Relaxed crystal structures

LuGa3O6 (R-3m), relaxed in r2SCAN:
{"group": "R-3m", "cell": {"a": 3.259, "c": 36.036}, "sites": [["Lu", "3a", 0, 0, 0], ["Ga", "3b", 0, 0, 0.5], ["Ga", "6c", 0, 0, 0.2478], ["O", "6c", 0, 0, 0.0852], ["O", "6c", 0, 0, 0.1925], ["O", "6c", 0, 0, 0.3024]]}

LuGa3O6 (Pna21), relaxed in r2SCAN:
{"group": "Pna2_1", "cell": {"a": 5.126, "b": 9.11, "c": 9.714}, "sites": [["Lu", "4a", 0.1966, 0.1379, 0.565], ["Ga", "4a", 0.6865, 0.034, 0.7805], ["Ga", "4a", 0.1727, 0.158, -0.0214], ["Ga", "4a", 0.8001, 0.1704, 0.2822], ["O", "4a", 0.983, 0.306, 0.3996], ["O", "4a", 0.5164, 0.5032, 0.4017], ["O", "4a", 0.6292, 0.0152, 0.1982], ["O", "4a", 0.1357, 0.1586, 0.1723], ["O", "4a", 0.8208, 0.1617, 0.6542], ["O", "4a", 0.5168, 0.1652, 0.9226]]}

LuGa3O6 (Pna21), relaxed in r2SCAN:
{"group": "Pna2_1", "cell": {"a": 5.2, "b": 8.593, "c": 9.874}, "sites": [["Ga", "4a", 0.2348, 0.1388, 0.58], ["Lu", "4a", 0.6735, 0.0751, 0.8012], ["Ga", "4a", 0.1311, 0.15, 0.0331], ["Ga", "4a", 0.8097, 0.1638, 0.3192], ["O", "4a", 0.9729, 0.3375, 0.4232], ["O", "4a", 0.5135, 0.4802, 0.4493], ["O", "4a", 0.6538, 0.0205, 0.1963], ["O", "4a", 0.1383, 0.1533, 0.2171], ["O", "4a", 0.9452, 0.2109, 0.6772], ["O", "4a", 0.4366, 0.1948, 0.9531]]}

LuGa3O6 (C2/c), relaxed in r2SCAN:
{"group": "C2/c", "cell": {"a": 10.06, "b": 8.724, "c": 5.338, "beta": 101.67}, "sites": [["Ga", "4e", 0, 0.9096, 0.25], ["Lu", "4e", 0, 0.3043, 0.25], ["Ga", "8f", 0.2885, 0.1014, 0.2085], ["O", "8f", 0.1018, 0.0886, 0.1174], ["O", "8f", 0.3804, 0.2648, 0.3723], ["O", "8f", 0.3595, 0.0585, 0.9241]]}

LuGa3O6 (I41/acd), relaxed in r2SCAN:
{"group": "I4_1/acd", "origin": 2, "cell": {"a": 12.251, "c": 11.807}, "sites": [["Lu", "16e", 0.3801, 0, 0.25], ["Ga", "8b", 0, 0.25, 0.125], ["Ga", "16c", 0, 0, 0], ["Ga", "16e", 0.1304, 0, 0.25], ["Ga", "8a", 0, 0.25, 0.375], ["O", "32g", 0.3001, 0.719, 0.1013], ["O", "32g", 0.1492, 0.5249, 0.0584], ["O", "32g", 0.4451, 0.3404, 0.0128]]}

LuGa3O6 (Pbca), relaxed in r2SCAN:
{"group": "Pbca", "cell": {"a": 19.709, "b": 8.753, "c": 5.462}, "sites": [["Ga", "8c", 0.3769, 0.6604, 0.8561], ["Lu", "8c", 0.384, 0.4504, 0.3587], ["Ga", "8c", 0.2655, 0.3506, 0.0366], ["Ga", "8c", 0.4781, 0.3491, 0.8124], ["O", "8c", 0.1715, 0.3437, 0.0311], ["O", "8c", 0.322, 0.5162, 0.0237], ["O", "8c", 0.2968, 0.1955, 0.8479], ["O", "8c", 0.5709, 0.3383, 0.8206], ["O", "8c", 0.4419, 0.5257, 0.6955], ["O", "8c", 0.4364, 0.2148, 0.595]]}

LuGa3O6 (P21/c), relaxed in r2SCAN:
{"group": "P2_1/a", "cell": {"a": 12.78, "b": 6.348, "c": 5.897, "beta": 102.85}, "sites": [["Lu", "4e", 0.0911, 0.8725, 0.2056], ["Ga", "4e", 0.0953, 0.3742, 0.1918], ["Ga", "4e", 0.8359, 0.8702, 0.2845], ["Ga", "4e", 0.8411, 0.3822, 0.2831], ["O", "4e", 0.9147, 0.8518, 0.5869], ["O", "4e", 0.9045, 0.4025, 0.592], ["O", "4e", 0.2385, 0.8724, 0.7418], ["O", "4e", 0.2404, 0.3758, 0.7693], ["O", "4e", 0.5729, 0.8882, 0.9316], ["O", "4e", 0.5852, 0.3586, 0.947]]}

LuGa3O6 (C2/c), relaxed in r2SCAN:
{"group": "C2/c", "cell": {"a": 10.451, "b": 8.417, "c": 5.354, "beta": 108.65}, "sites": [["Ga", "4e", 0, 0.9203, 0.25], ["Lu", "4e", 0, 0.3017, 0.25], ["Ga", "8f", 0.7684, 0.5842, 1.0902], ["O", "8f", 0.8898, 0.9211, 0.4977], ["O", "8f", 0.8746, 0.766, 1.008], ["O", "8f", 0.8628, 0.4474, 0.9376]]}

LuGa3O6 (Pca21), relaxed in r2SCAN:
{"group": "Pca2_1", "cell": {"a": 5.265, "b": 8.611, "c": 19.769}, "sites": [["Ga", "4a", 0.723, 0.9069, 0.001], ["Lu", "4a", 0.7288, 0.3174, 0.993], ["Ga", "4a", 0.2586, 0.3982, 0.107], ["Ga", "4a", 0.8627, 0.1075, 0.1414], ["Ga", "4a", 0.9052, 0.4168, 0.2514], ["Lu", "4a", 0.9129, 0.8171, 0.2504], ["Ga", "4a", 0.465, 0.8997, 0.3585], ["Ga", "4a", 0.3267, 0.3924, 0.385], ["O", "4a", 0.0473, 0.906, 0.9497], ["O", "4a", 0.555, 0.775, 0.9353], ["O", "4a", 0.46, 0.4627, 0.9335], ["O", "4a", 0.8916, 0.0914, 0.0494], ["O", "4a", 0.3989, 0.24, 0.0595], ["O", "4a", 0.9337, 0.4299, 0.0755], ["O", "4a", 0.7452, 0.2627, 0.1964], ["O", "4a", 0.174, 0.0559, 0.178], ["O", "4a", 0.2347, 0.406, 0.2006], ["O", "4a", 0.0596, 0.5885, 0.3048], ["O", "4a", 0.5978, 0.7239, 0.3183], ["O", "4a", 0.1766, 0.9591, 0.3146]]}

LuGa3O6 (Aea2), relaxed in r2SCAN:
{"group": "Aea2", "cell": {"a": 7.447, "b": 10.426, "c": 10.44}, "sites": [["Lu", "8b", 0.0332, 0.2421, 0], ["Ga", "4a", 0, 0, 0.2368], ["Ga", "4a", 0, 0, 0.7388], ["Ga", "8b", 0.2452, 0.4985, 0.9885], ["Ga", "8b", 0.2473, 0.2488, 0.7433], ["O", "4a", 0, 0, 0.054], ["O", "4a", 0, 0, 0.4185], ["O", "8b", 0.0013, 0.1826, 0.2312], ["O", "8b", 0.1539, 0.0991, 0.8409], ["O", "8b", 0.1576, 0.3996, 0.1415], ["O", "8b", 0.2078, 0.1577, 0.5815], ["O", "8b", 0.2162, 0.3353, 0.4041]]}

LuGa3O6 (P21/c), relaxed in r2SCAN:
{"group": "P2_1/c", "cell": {"a": 10.372, "b": 8.736, "c": 5.445, "beta": 107.81}, "sites": [["Ga", "4e", 0.2555, 0.66, 0.2127], ["Lu", "4e", 0.2675, 0.0496, 0.223], ["Ga", "4e", 0.0298, 0.35, 0.2679], ["Ga", "4e", 0.5438, 0.8494, 0.2141], ["O", "4e", 0.8421, 0.343, 0.165], ["O", "4e", 0.1453, 0.5126, 0.3065], ["O", "4e", 0.0906, 0.3096, 0.619], ["O", "4e", 0.3585, 0.8391, 0.0962], ["O", "4e", 0.6139, 0.0269, 0.3733], ["O", "4e", 0.6281, 0.7156, 0.4811]]}

LuGa3O6 (C2/c), relaxed in r2SCAN+rVV10:
{"group": "C2/c", "cell": {"a": 10.073, "b": 8.613, "c": 5.317, "beta": 101.74}, "sites": [["Ga", "4e", 0, 0.9106, 0.25], ["Lu", "4e", 0, 0.3113, 0.25], ["Ga", "8f", 0.2859, 0.1034, 0.2159], ["O", "8f", 0.1008, 0.0915, 0.1179], ["O", "8f", 0.3788, 0.2686, 0.3766], ["O", "8f", 0.3611, 0.0545, 0.9381]]}

LuGa3O6 (Pna21), relaxed in r2SCAN+rVV10:
{"group": "Pna2_1", "cell": {"a": 5.187, "b": 8.55, "c": 9.851}, "sites": [["Ga", "4a", 0.2366, 0.1387, 0.58], ["Lu", "4a", 0.6738, 0.0762, 0.8018], ["Ga", "4a", 0.1301, 0.1498, 0.0342], ["Ga", "4a", 0.8097, 0.1635, 0.3198], ["O", "4a", 0.9743, 0.3384, 0.4239], ["O", "4a", 0.5132, 0.4795, 0.4495], ["O", "4a", 0.652, 0.0218, 0.1953], ["O", "4a", 0.1386, 0.1529, 0.2181], ["O", "4a", 0.948, 0.2111, 0.6782], ["O", "4a", 0.4339, 0.1959, 0.9527]]}

LuGa3O6 (R3), relaxed in r2SCAN:
{"group": "R3", "cell": {"a": 5.152, "c": 13.729}, "sites": [["Lu", "3a", 0, 0, 0.357], ["Ga", "3a", 0, 0, 0.1391], ["Ga", "3a", 0, 0, 0.6332], ["Ga", "3a", 0, 0, 0.8431], ["O", "9b", 0.3093, -0.0086, 0.2363], ["O", "9b", 0.6923, -0.0435, 0.7416]]}

LuGa3O6 (P21/c), relaxed in r2SCAN+rVV10:
{"group": "P2_1/c", "cell": {"a": 8.758, "b": 9.001, "c": 10.87, "beta": 105.45}, "sites": [["Lu", "4e", 0.0499, 0.2429, 0.3441], ["Lu", "4e", 0.3269, 0.7398, 0.1591], ["Ga", "4e", 0.0506, 0.5694, 0.3953], ["Ga", "4e", 0.1211, 0.0807, 0.6057], ["Ga", "4e", 0.2175, 0.5842, 0.8931], ["Ga", "4e", 0.2946, 0.0743, 0.1263], ["Ga", "4e", 0.3789, 0.5348, 0.3866], ["Ga", "4e", 0.4485, 0.0939, 0.5948], ["O", "4e", 0.0109, 0.5283, 0.784], ["O", "4e", 0.0909, 0.6246, 0.0307], ["O", "4e", 0.1042, 0.5925, 0.578], ["O", "4e", 0.132, 0.2042, 0.162], ["O", "4e", 0.1864, 0.705, 0.3268], ["O", "4e", 0.2165, 0.0836, 0.9336], ["O", "4e", 0.2346, 0.118, 0.476], ["O", "4e", 0.3234, 0.0167, 0.7107], ["O", "4e", 0.3471, 0.5448, 0.7798], ["O", "4e", 0.4183, 0.6157, 0.0215], ["O", "4e", 0.4298, 0.5827, 0.5671], ["O", "4e", 0.4772, 0.2007, 0.1603]]}
